Relaxed structures from a DFT study of cyclo[CCHCH(O)CHCH] adsorbed on Ru(10-11)

They can include metastable forms and reference structures, such as a clean host or a free molecule. Learned potentials proposed many of the starting structures, and made any amorphous part.

A slab (C5H4ORu56), relaxed in rev-vdW-DF2 with the first 28 atoms held:
66
Lattice="9.7555 0 0 -4.8777 9.4871 0 0 0 22.5" pbc="T T F"
Ru 3.493 0 6
Ru 8.371 1.355 6
Ru 3.493 2.711 6
Ru -1.385 4.066 6
Ru 3.493 5.421 6
Ru -1.385 6.777 6
Ru 3.493 8.132 6
Ru 0.866 0 6.343
Ru 5.743 1.355 6.343
Ru 0.866 2.711 6.343
Ru 5.744 4.066 6.343
Ru 0.866 5.421 6.343
Ru 5.744 6.777 6.343
Ru 0.866 8.132 6.343
Ru 7.241 0 8.058
Ru 2.363 1.355 8.058
Ru 7.241 2.711 8.058
Ru 2.363 4.066 8.058
Ru -2.515 5.421 8.058
Ru 2.363 6.777 8.058
Ru -2.515 8.132 8.058
Ru 4.614 0 8.401
Ru -0.264 1.355 8.401
Ru 4.614 2.711 8.401
Ru -0.264 4.066 8.401
Ru 4.614 5.421 8.401
Ru -0.264 6.777 8.401
Ru 4.614 8.132 8.401
Ru 1.211 2.72 10.145
Ru 1.228 5.439 10.117
Ru 1.214 8.14 10.097
Ru 1.224 0.002 10.158
Ru 6.087 1.356 10.152
Ru 6.092 4.081 10.168
Ru 6.112 6.783 10.186
Ru 3.456 1.359 10.487
Ru 8.349 2.725 10.488
Ru 3.474 4.079 10.489
Ru -1.415 5.423 10.479
Ru 3.497 6.777 10.495
Ru -1.398 8.134 10.489
Ru 3.478 9.478 10.498
Ru 0.118 1.381 12.143
Ru 4.999 2.696 12.143
Ru 0.124 4.072 12.14
Ru 0.169 6.803 12.125
Ru 0.158 9.482 12.145
Ru 5.059 5.427 12.248
Ru 5.034 8.145 12.182
Ru 2.388 0.067 12.433
Ru 7.212 1.372 12.419
Ru 2.331 2.708 12.411
Ru 7.265 4.006 12.438
Ru 2.286 5.389 12.428
Ru -2.395 6.801 12.494
Ru 2.354 8.184 12.532
C 3.726 7.47 13.849
C 3.796 5.989 13.987
H 2.914 5.407 14.396
C 5.126 5.621 14.422
O -2.586 6.997 14.418
C 4.94 8.024 14.373
H 5.018 9.024 14.804
C 5.843 6.893 14.895
H 5.318 4.687 14.956
H 5.899 6.911 16.004

A slab (C5H4ORu56), relaxed in rev-vdW-DF2 with the first 28 atoms held:
66
Lattice="9.7555 0 0 -4.8777 9.4871 0 0 0 22.5" pbc="T T F"
Ru 3.493 0 6
Ru 8.371 1.355 6
Ru 3.493 2.711 6
Ru -1.385 4.066 6
Ru 3.493 5.421 6
Ru -1.385 6.777 6
Ru 3.493 8.132 6
Ru 0.866 0 6.343
Ru 5.743 1.355 6.343
Ru 0.866 2.711 6.343
Ru 5.744 4.066 6.343
Ru 0.866 5.421 6.343
Ru 5.744 6.777 6.343
Ru 0.866 8.132 6.343
Ru 7.241 0 8.058
Ru 2.363 1.355 8.058
Ru 7.241 2.711 8.058
Ru 2.363 4.066 8.058
Ru -2.515 5.421 8.058
Ru 2.363 6.777 8.058
Ru -2.515 8.132 8.058
Ru 4.614 0 8.401
Ru -0.264 1.355 8.401
Ru 4.614 2.711 8.401
Ru -0.264 4.066 8.401
Ru 4.614 5.421 8.401
Ru -0.264 6.777 8.401
Ru 4.614 8.132 8.401
Ru 1.211 0.009 10.145
Ru 1.228 2.728 10.118
Ru 1.215 5.429 10.097
Ru 6.092 1.37 10.168
Ru 6.113 4.072 10.185
Ru 6.102 6.779 10.157
Ru 1.21 8.132 10.152
Ru 8.35 0.014 10.488
Ru 3.474 1.368 10.49
Ru 8.341 2.712 10.479
Ru 3.498 4.066 10.495
Ru -1.397 5.424 10.489
Ru 3.479 6.767 10.499
Ru -1.421 8.135 10.487
Ru 0.125 1.361 12.14
Ru 0.171 4.092 12.125
Ru 0.158 6.771 12.145
Ru 4.996 8.157 12.143
Ru 0.122 9.473 12.143
Ru 5.06 2.716 12.248
Ru 5.035 5.433 12.182
Ru 7.265 1.295 12.438
Ru 2.287 2.677 12.428
Ru -2.489 6.843 12.434
Ru 2.334 8.148 12.419
Ru -2.546 9.484 12.412
Ru 7.362 4.09 12.493
Ru 2.357 5.473 12.532
C 3.73 4.758 13.85
C 3.799 3.278 13.989
H 2.917 2.697 14.398
C 5.13 2.909 14.422
O 7.174 4.282 14.418
C 4.944 5.311 14.373
H 5.025 6.311 14.803
C 5.847 4.179 14.894
H 5.32 1.973 14.955
H 5.902 4.198 16.004

A slab (C5H4ORu56), relaxed in rev-vdW-DF2 with the first 28 atoms held:
66
Lattice="9.7555 0 0 -4.8777 9.4871 0 0 0 22.5" pbc="T T F"
Ru 3.493 0 6
Ru 8.371 1.355 6
Ru 3.493 2.711 6
Ru -1.385 4.066 6
Ru 3.493 5.421 6
Ru -1.385 6.777 6
Ru 3.493 8.132 6
Ru 0.866 0 6.343
Ru 5.743 1.355 6.343
Ru 0.866 2.711 6.343
Ru 5.744 4.066 6.343
Ru 0.866 5.421 6.343
Ru 5.744 6.777 6.343
Ru 0.866 8.132 6.343
Ru 7.241 0 8.058
Ru 2.363 1.355 8.058
Ru 7.241 2.711 8.058
Ru 2.363 4.066 8.058
Ru -2.515 5.421 8.058
Ru 2.363 6.777 8.058
Ru -2.515 8.132 8.058
Ru 4.614 0 8.401
Ru -0.264 1.355 8.401
Ru 4.614 2.711 8.401
Ru -0.264 4.066 8.401
Ru 4.614 5.421 8.401
Ru -0.264 6.777 8.401
Ru 4.614 8.132 8.401
Ru 1.215 0.015 10.102
Ru 1.218 2.713 10.143
Ru 1.231 5.417 10.132
Ru 6.093 6.779 10.147
Ru 6.105 1.39 10.152
Ru 6.098 4.073 10.153
Ru 1.234 8.123 10.153
Ru 8.361 0.015 10.468
Ru 3.469 1.353 10.493
Ru 8.348 2.734 10.487
Ru 3.478 4.047 10.514
Ru -1.393 5.45 10.522
Ru 3.465 6.774 10.472
Ru -1.398 8.112 10.481
Ru 5.035 0.024 12.087
Ru 0.147 1.365 12.132
Ru 4.99 5.432 12.143
Ru 4.996 8.137 12.12
Ru 5.008 2.699 12.221
Ru 0.179 4.058 12.16
Ru 0.128 6.854 12.301
Ru 7.289 1.391 12.432
Ru 7.235 4.076 12.425
Ru 2.333 5.46 12.423
Ru -2.564 6.741 12.441
Ru 2.434 8.124 12.427
Ru 2.367 2.717 12.547
Ru -2.565 9.477 12.477
C -0.416 8.238 13.782
O 3.902 2.272 13.942
C 5.075 0.026 14.196
C -1.846 8.311 14.162
C 2.706 0.183 14.566
H -2.391 7.439 14.587
H 6.056 0.058 14.687
C 3.986 0.998 14.693
H 1.853 0.419 15.205
H 4.173 1.328 15.732

A slab (C5H4ORu56), relaxed in rev-vdW-DF2 with the first 28 atoms held:
66
Lattice="9.7555 0 0 -4.8777 9.4871 0 0 0 22.5" pbc="T T F"
Ru 3.493 0 6
Ru 8.371 1.355 6
Ru 3.493 2.711 6
Ru -1.385 4.066 6
Ru 3.493 5.421 6
Ru -1.385 6.777 6
Ru 3.493 8.132 6
Ru 0.866 0 6.343
Ru 5.743 1.355 6.343
Ru 0.866 2.711 6.343
Ru 5.744 4.066 6.343
Ru 0.866 5.421 6.343
Ru 5.744 6.777 6.343
Ru 0.866 8.132 6.343
Ru 7.241 0 8.058
Ru 2.363 1.355 8.058
Ru 7.241 2.711 8.058
Ru 2.363 4.066 8.058
Ru -2.515 5.421 8.058
Ru 2.363 6.777 8.058
Ru -2.515 8.132 8.058
Ru 4.614 0 8.401
Ru -0.264 1.355 8.401
Ru 4.614 2.711 8.401
Ru -0.264 4.066 8.401
Ru 4.614 5.421 8.401
Ru -0.264 6.777 8.401
Ru 4.614 8.132 8.401
Ru 6.116 1.346 10.14
Ru 1.229 2.719 10.147
Ru 1.205 5.427 10.14
Ru 1.232 8.138 10.133
Ru 1.237 0.009 10.168
Ru 6.12 4.085 10.176
Ru 6.095 6.782 10.161
Ru 3.502 1.35 10.486
Ru 8.346 2.736 10.47
Ru 3.463 4.082 10.471
Ru -1.406 5.453 10.473
Ru 3.471 6.787 10.483
Ru -1.396 8.166 10.527
Ru 3.478 9.476 10.45
Ru 0.115 1.362 12.109
Ru 4.967 2.749 12.094
Ru 0.1 4.088 12.142
Ru 5.005 5.444 12.141
Ru 0.122 6.771 12.146
Ru 5.024 8.152 12.139
Ru 5.01 0.006 12.23
Ru 7.309 1.308 12.421
Ru 2.327 5.426 12.403
Ru -2.535 6.766 12.437
Ru 2.364 8.092 12.411
Ru 2.318 2.791 12.488
Ru -2.515 9.446 12.528
Ru 7.21 4.034 12.587
O 2.761 1.435 13.976
C 6.099 2.817 13.974
C 4.676 2.98 14.223
C 5.123 0.627 14.335
C 6.411 1.386 14.298
H 4.243 3.921 14.571
C 4.037 1.655 14.652
H 7.236 1.133 14.981
H 0.229 9.208 14.954
H 3.771 1.649 15.729
